Relaxed structures: Pn-3m SiC2N4(110) on I4/mmm Ca4P2O(001)

2 cells of SiC2N4(110) on 6 of Ca4P2O(001), with [1-10] along [010]; the film is strained by +1.3% and −4.5% in the plane and +2.2% along its normal. The learned potential PET-MAD placed the film on the substrate, for up to three pairs of terminations. DFT then relaxed up to 6 Å on each side of the interface, with the rest of the substrate held and the rest of the film rigid, and the same atoms of each slab alone.

The interface (32 C, 72 Ca, 64 N, 18 O, 36 P and 16 Si atoms), relaxed in r2SCAN+rVV10:
238
Lattice="8.9659 0 0 0 13.4488 0 0 0 53.76" pbc="T T F"
Ca 0.003 0.005 6.747
Ca 4.485 0.005 6.747
Ca 0.003 4.488 6.747
Ca 4.485 4.488 6.747
Ca 0.003 8.971 6.747
Ca 4.485 8.971 6.747
P 2.236 2.239 7.196
P 6.719 2.239 7.196
P 2.236 6.722 7.196
P 6.719 6.722 7.196
P 2.236 11.205 7.196
P 6.719 11.205 7.196
O -0.001 4.481 9.216
O 4.482 4.481 9.216
O -0.001 8.964 9.216
O 4.482 8.964 9.216
O -0.001 13.447 9.216
O 4.482 13.447 9.216
Ca 2.239 -0.001 9.258
Ca 6.722 -0.001 9.258
Ca 4.48 2.241 9.26
Ca 8.963 2.241 9.26
Ca 2.239 4.482 9.258
Ca 6.722 4.482 9.258
Ca 4.48 6.724 9.26
Ca 8.963 6.724 9.26
Ca 2.239 8.965 9.258
Ca 6.722 8.965 9.258
Ca 4.48 11.207 9.26
Ca 8.963 11.207 9.26
P 2.241 2.241 11.317
P 6.724 2.241 11.317
P 2.241 6.724 11.317
P 6.724 6.724 11.317
P 2.241 11.207 11.317
P 6.724 11.207 11.317
Ca 0 0 11.876
Ca 4.483 0 11.876
Ca 0 4.483 11.876
Ca 4.483 4.483 11.876
Ca 0 8.966 11.876
Ca 4.483 8.966 11.876
Ca 2.241 2.241 14.18
Ca 6.724 2.241 14.18
Ca 2.241 6.724 14.18
Ca 6.724 6.724 14.18
Ca 2.241 11.207 14.18
Ca 6.724 11.207 14.18
P 0 0 14.739
P 4.483 0 14.739
P 0 4.483 14.739
P 4.483 4.483 14.739
P 0 8.966 14.739
P 4.483 8.966 14.739
Ca 2.241 0 16.78
Ca 6.724 0 16.78
Ca 0 2.241 16.78
O 2.241 2.241 16.78
Ca 4.483 2.241 16.78
O 6.724 2.241 16.78
Ca 2.241 4.483 16.78
Ca 6.724 4.483 16.78
Ca 0 6.724 16.78
O 2.241 6.724 16.78
Ca 4.483 6.724 16.78
O 6.724 6.724 16.78
Ca 2.241 8.966 16.78
Ca 6.724 8.966 16.78
Ca 0 11.207 16.78
O 2.241 11.207 16.78
Ca 4.483 11.207 16.78
O 6.724 11.207 16.78
P 0 0 18.821
P 4.483 0 18.821
P 0 4.483 18.821
P 4.483 4.483 18.821
P 0 8.966 18.821
P 4.483 8.966 18.821
Ca 2.241 2.241 19.38
Ca 6.724 2.241 19.38
Ca 2.241 6.724 19.38
Ca 6.724 6.724 19.38
Ca 2.241 11.207 19.38
Ca 6.724 11.207 19.38
Ca 0 0 21.684
Ca 4.483 0 21.684
Ca 0 4.483 21.684
Ca 4.483 4.483 21.684
Ca 0 8.966 21.684
Ca 4.483 8.966 21.684
P 2.241 2.241 22.243
P 6.724 2.241 22.243
P 2.241 6.724 22.243
P 6.724 6.724 22.243
P 2.241 11.207 22.243
P 6.724 11.207 22.243
O 4.5 8.945 24.041
O 0.007 0.011 24.181
Ca 2.231 4.475 24.199
Ca 6.695 4.485 24.207
O 8.941 4.479 24.239
Ca 8.873 6.747 24.197
O 0.002 8.973 24.185
Ca 6.731 9.011 24.236
Ca 4.523 2.215 24.267
Ca 8.855 2.224 24.26
O 4.465 4.49 24.259
Ca 4.543 6.753 24.323
Ca 2.262 9.015 24.301
Ca 4.471 11.15 24.264
Ca 0.026 11.211 24.324
Ca 2.236 13.362 24.322
Ca 6.742 13.4 24.281
O 4.493 13.411 24.37
P 2.17 2.319 26.149
P 2.079 6.682 26.131
P 6.674 2.262 26.285
P 6.737 6.719 26.32
P 2.249 11.185 26.311
P 6.777 11.204 26.346
Ca 8.788 4.504 26.795
Ca 4.609 13.122 26.831
Ca 4.703 4.364 26.958
Ca 0.009 8.945 26.991
Ca 8.897 13.442 27.175
Ca 5.203 8.99 27.38
N 2.946 2.668 27.821
N 1.778 7.368 27.868
C 3.087 1.63 28.447
C 2.719 7.025 28.567
N 3.357 0.528 28.905
N 0.389 3.876 29.128
N 3.737 6.709 29.17
Si 8.543 2.244 29.438
N 5.013 4.306 29.521
N 1.15 12.39 29.511
N 3.87 11.448 29.565
C 1.38 4.256 29.735
Si 7.461 9.472 29.69
N 5.692 9.865 29.728
C 4.813 10.701 29.718
C 6.012 3.61 29.787
C 0.218 11.673 29.901
Si 2.771 12.691 29.902
N 6.954 2.91 29.966
N 8.212 11.037 30.188
Si 3.887 5.344 30.251
N 2.35 4.632 30.355
N 0.285 1.914 31.023
N 7.546 8.59 31.188
N 2.942 13.118 31.529
N 4.37 5.952 31.753
C 8.933 1.09 31.852
C 8.071 7.785 31.91
C 3.498 0.587 32.096
C 4.22 7.067 32.224
N 8.623 6.976 32.633
N 8.595 0.258 32.657
N 4.077 1.479 32.655
N 4.076 8.173 32.671
Si 4.132 2.451 34.035
N 5.515 3.384 34.022
C 6.354 4.235 34.031
C 1.884 4.253 34.023
N 0.966 5.022 33.991
N 7.197 5.096 34.035
Si 8.581 6.031 34.027
Si 4.132 9.176 34.035
N 5.515 10.109 34.022
C 1.884 10.977 34.023
C 6.354 10.96 34.031
N 0.966 11.746 33.991
N 7.197 11.82 34.035
Si 8.581 12.755 34.027
N 2.797 3.48 34.066
N 2.797 10.205 34.066
N 8.535 0.313 35.369
N 4.21 1.427 35.368
N 8.535 7.037 35.369
N 4.21 8.152 35.368
C 4.118 0.877 36.433
C 8.587 0.898 36.417
C 4.118 7.602 36.433
C 8.587 7.623 36.417
N 4.027 0.317 37.493
N 8.636 1.466 37.476
N 4.027 7.041 37.493
N 8.636 8.19 37.476
Si 8.615 2.451 38.835
N 1.032 3.384 38.822
C 1.871 4.235 38.831
C 6.367 4.253 38.822
N 5.449 5.022 38.79
N 2.714 5.096 38.835
Si 4.098 6.031 38.827
Si 8.615 9.176 38.835
N 1.032 10.109 38.822
C 1.871 10.96 38.831
C 6.367 10.977 38.822
N 5.449 11.746 38.79
N 2.714 11.82 38.835
Si 4.098 12.755 38.827
N 7.28 3.48 38.865
N 7.28 10.205 38.865
N 4.053 0.313 40.169
N 8.693 1.427 40.168
N 4.053 7.037 40.169
N 8.693 8.152 40.168
C 3.53 1.088 40.902
C 3.53 7.812 40.902
C 8.156 1.08 41.192
C 8.156 7.805 41.192
N 2.899 1.845 41.661
N 2.899 8.57 41.661
N 7.618 0.718 42.205
N 7.618 7.442 42.205
Si 3.367 3.237 42.425
Si 3.367 9.961 42.425
N 4.976 3.524 42.522
N 4.976 10.248 42.522
C 5.688 4.451 42.96
C 5.688 11.175 42.96
N 2.261 4.186 43.146
N 2.261 10.91 43.146
C 1.167 4.772 43.162
N 0.161 5.385 43.16
C 1.167 11.497 43.162
N 0.161 12.11 43.16
N 6.431 5.288 43.317
N 6.431 12.012 43.317
Si 7.753 6.394 43.533
Si 7.753 13.119 43.533
N 7.77 0.329 44.99
N 7.77 7.054 44.99
C 8.121 0.966 46.029
C 8.121 7.69 46.029
N 8.395 1.531 47.032
N 8.395 8.256 47.032

The strained slab of Pn-3m SiC2N4(110) alone (32 C, 64 N and 16 Si atoms), relaxed in r2SCAN+rVV10:
112
Lattice="8.9659 0 0 0 13.4488 0 0 0 32" pbc="T T F"
C 0.858 0.713 7.137
N 8.849 1.457 7.069
N 6.3 3.294 7.126
C 5.334 4.052 7.132
N 4.363 4.796 7.055
N 1.89 6.77 7.083
C 0.883 7.475 7.122
N 8.849 8.19 7.081
N 1.841 13.422 7.121
N 6.224 9.954 7.156
C 5.248 10.699 7.196
N 4.267 11.432 7.154
Si 7.713 2.574 7.839
Si 3.042 5.656 7.83
Si 7.643 9.231 7.863
Si 2.946 12.3 7.911
N 8.668 3.895 8.342
C 0.882 4.157 8.389
N 2.059 4.429 8.49
N 8.543 10.549 8.473
C 0.758 10.821 8.491
N 1.936 11.091 8.565
N 3.833 6.512 9.04
N 7.062 8.276 9.15
N 3.71 13.15 9.144
N 7.16 1.711 9.201
C 3.792 0.627 9.912
C 7.799 0.994 9.947
C 3.851 7.397 9.859
C 7.747 7.631 9.92
N 8.453 0.286 10.669
N 3.939 1.542 10.672
N 8.452 6.998 10.663
N 3.933 8.274 10.671
N 0.835 5.036 12.023
N 0.835 11.76 12.023
Si 4 2.465 12.067
N 5.383 3.398 12.054
N 2.665 3.494 12.098
C 6.223 4.249 12.063
C 1.752 4.267 12.055
N 7.065 5.11 12.067
Si 8.45 6.045 12.06
Si 4 9.19 12.067
N 5.383 10.123 12.054
N 2.665 10.219 12.098
C 1.752 10.991 12.055
C 6.223 10.973 12.063
N 7.065 11.834 12.067
Si 8.45 12.769 12.06
N 8.404 0.327 13.401
N 4.078 1.441 13.4
N 8.404 7.051 13.401
N 4.078 8.166 13.4
C 8.456 0.912 14.449
C 8.456 7.636 14.449
C 3.986 0.891 14.465
C 3.986 7.616 14.465
N 3.896 0.331 15.525
N 8.504 1.48 15.509
N 3.896 7.055 15.525
N 8.504 8.204 15.509
N 5.317 5.036 16.823
N 5.317 11.76 16.823
Si 8.483 2.465 16.867
N 0.9 3.398 16.854
N 7.148 3.494 16.898
C 1.74 4.249 16.863
C 6.235 4.267 16.855
N 2.582 5.11 16.867
Si 3.967 6.045 16.859
Si 8.483 9.19 16.867
N 0.9 10.123 16.854
N 7.148 10.219 16.898
C 1.74 10.973 16.863
C 6.235 10.991 16.855
N 2.582 11.834 16.867
Si 3.967 12.769 16.859
N 3.921 0.327 18.201
N 8.561 1.441 18.2
N 3.921 7.051 18.201
N 8.561 8.166 18.2
C 3.398 1.102 18.934
C 3.398 7.826 18.934
C 8.025 1.094 19.224
C 8.025 7.818 19.224
N 2.767 1.859 19.693
N 2.767 8.584 19.693
N 7.487 0.732 20.237
N 7.487 7.456 20.237
Si 3.235 3.25 20.457
Si 3.235 9.975 20.457
N 4.845 3.538 20.554
N 4.845 10.262 20.554
C 5.556 4.465 20.993
C 5.556 11.189 20.993
N 2.13 4.2 21.178
C 1.036 4.786 21.194
N 0.03 5.399 21.193
N 2.13 10.924 21.178
C 1.036 11.511 21.194
N 0.03 12.124 21.193
N 6.299 5.302 21.349
N 6.299 12.026 21.349
Si 7.621 6.408 21.565
Si 7.621 13.133 21.565
N 7.638 0.343 23.022
N 7.638 7.067 23.022
C 7.989 0.98 24.061
C 7.989 7.704 24.061
N 8.263 1.545 25.065
N 8.263 8.27 25.065
